Relaxed surfaces of CaSO4 (Cmcm)

Miller indices refer to the conventional cell with roughly a = 7.0 Å, b = 6.2 Å, c = 7.0 Å. A slab's termination, or an adsorbate's site, needn't be the most stable one. Unless it was free, the lattice is the bulk crystal's, which may come from another functional.

A (100) slab (6 Ca, 24 O and 6 S atoms), relaxed in r2SCAN+rVV10:
36
Lattice="6.1742 0 0 0 6.9739 0 0 0 24.3622" pbc="T T F"
O 6.128 1.743 7.544
O 0.046 5.23 7.544
O 1.856 0.571 8.56
S 0.937 1.743 8.618
O 1.856 2.916 8.56
O 4.318 4.058 8.56
S 5.237 5.23 8.618
O 4.318 6.403 8.56
Ca 4.066 1.743 8.775
Ca 2.108 5.23 8.775
O 0.185 1.743 9.908
O 5.99 5.23 9.908
O 3.152 1.743 10.989
O 3.022 5.23 10.989
O 4.912 0.561 12.181
Ca 0.928 1.743 12.181
S 4.029 1.743 12.181
O 4.912 2.926 12.181
O 1.262 4.048 12.181
S 2.145 5.23 12.181
Ca 5.246 5.23 12.181
O 1.262 6.413 12.181
O 3.152 1.743 13.373
O 3.022 5.23 13.373
O 0.185 1.743 14.454
O 5.99 5.23 14.454
Ca 4.066 1.743 15.587
Ca 2.108 5.23 15.587
S 0.937 1.743 15.744
S 5.237 5.23 15.744
O 1.856 0.571 15.802
O 1.856 2.916 15.802
O 4.318 4.058 15.802
O 4.318 6.403 15.802
O 6.128 1.743 16.819
O 0.046 5.23 16.819

A (001) slab (4 Ca, 16 O and 4 S atoms), relaxed in r2SCAN+rVV10:
24
Lattice="4.6515 0 0 -0.5538 4.6184 0 0 0 27.8465" pbc="T T F"
O 1.282 1.445 7.507
S 0.668 0.753 8.638
O 3.834 0.867 8.623
O 0.404 3.91 8.623
Ca 2.666 3.004 8.729
O 1.213 1.367 9.881
O 2.896 3.264 10.999
O 3.724 0.751 12.187
Ca 1.442 1.625 12.173
O 0.303 3.787 12.187
S 3.482 3.925 12.187
O 2.889 3.256 13.363
O 1.209 1.362 14.483
S 0.615 0.693 15.66
O 3.795 0.831 15.659
Ca 2.656 2.993 15.674
O 0.374 3.867 15.659
O 1.202 1.355 16.848
O 2.885 3.251 17.965
Ca 1.432 1.614 19.117
O 3.694 0.708 19.223
O 0.263 3.752 19.223
S 3.43 3.866 19.209
O 2.816 3.173 20.34

A (010) slab (8 Ca, 32 O and 8 S atoms), relaxed in r2SCAN+rVV10:
48
Lattice="6.9739 0 0 0 6.9588 0 0 0 27.254" pbc="T T F"
O 1.743 1.229 7.552
O 1.743 5.73 7.552
S 1.743 0 8.35
Ca 1.743 3.479 8.439
O 4.029 3.479 8.638
O 6.431 3.479 8.638
O 0.545 0 9.26
O 2.942 0 9.26
S 5.23 3.479 9.48
Ca 5.23 0 9.759
O 5.23 2.29 10.387
O 5.23 4.669 10.387
O 1.743 2.291 10.618
O 1.743 4.668 10.618
Ca 1.743 0 11.402
S 1.743 3.479 11.5
O 4.049 0 11.839
O 6.412 0 11.839
O 0.561 3.479 12.384
O 2.926 3.479 12.384
S 5.23 0 12.736
Ca 5.23 3.479 12.652
O 5.23 1.196 13.598
O 5.23 5.763 13.598
O 1.743 1.196 13.656
O 1.743 5.763 13.656
S 1.743 0 14.518
Ca 1.743 3.479 14.602
O 4.048 3.479 14.87
O 6.413 3.479 14.87
O 0.562 0 15.415
O 2.925 0 15.415
S 5.23 3.479 15.754
Ca 5.23 0 15.853
O 5.23 2.291 16.636
O 5.23 4.668 16.636
O 1.743 2.29 16.867
O 1.743 4.669 16.867
Ca 1.743 0 17.495
S 1.743 3.479 17.774
O 4.032 0 17.994
O 6.429 0 17.994
O 0.543 3.479 18.616
O 2.944 3.479 18.616
Ca 5.23 3.479 18.815
S 5.23 0 18.904
O 5.23 1.229 19.702
O 5.23 5.73 19.702

A (100) slab (10 Ca, 40 O and 10 S atoms), relaxed in r2SCAN+rVV10 with the first 16 atoms held:
60
Lattice="6.1742 0 0 0 6.9739 0 0 0 31.321" pbc="T T F"
O 3.144 1.743 13.373
O 3.03 5.23 13.373
O 0.057 1.743 14.469
O 6.117 5.23 14.469
O 1.821 0.561 15.66
S 0.933 1.743 15.66
Ca 4.002 1.743 15.66
O 1.821 2.926 15.66
O 4.353 4.048 15.66
Ca 2.173 5.23 15.66
S 5.241 5.23 15.66
O 4.353 6.413 15.66
O 0.057 1.743 16.852
O 6.117 5.23 16.852
O 3.144 1.743 17.948
O 3.03 5.23 17.948
O 6.128 1.743 7.541
O 0.047 5.23 7.541
O 1.856 0.571 8.557
S 0.937 1.743 8.614
O 1.856 2.916 8.557
O 4.319 4.058 8.557
S 5.237 5.23 8.614
O 4.319 6.403 8.557
Ca 4.065 1.743 8.778
Ca 2.109 5.23 8.778
O 0.185 1.743 9.905
O 5.99 5.23 9.905
O 3.148 1.743 10.989
O 3.026 5.23 10.989
O 4.909 0.561 12.179
Ca 0.921 1.743 12.168
S 4.023 1.743 12.185
O 4.909 2.926 12.179
O 1.266 4.048 12.179
S 2.151 5.23 12.185
Ca 5.254 5.23 12.168
O 1.266 6.413 12.179
O 4.909 0.561 19.142
S 4.023 1.743 19.136
O 4.909 2.926 19.142
O 1.266 4.048 19.142
S 2.151 5.23 19.136
O 1.266 6.413 19.142
Ca 0.921 1.743 19.153
Ca 5.254 5.23 19.153
O 3.148 1.743 20.332
O 3.026 5.23 20.332
O 0.185 1.743 21.416
O 5.99 5.23 21.416
Ca 4.065 1.743 22.543
Ca 2.109 5.23 22.543
S 0.937 1.743 22.707
S 5.237 5.23 22.707
O 1.856 0.571 22.764
O 1.856 2.916 22.764
O 4.319 4.058 22.764
O 4.319 6.403 22.764
O 6.128 1.743 23.78
O 0.047 5.23 23.78
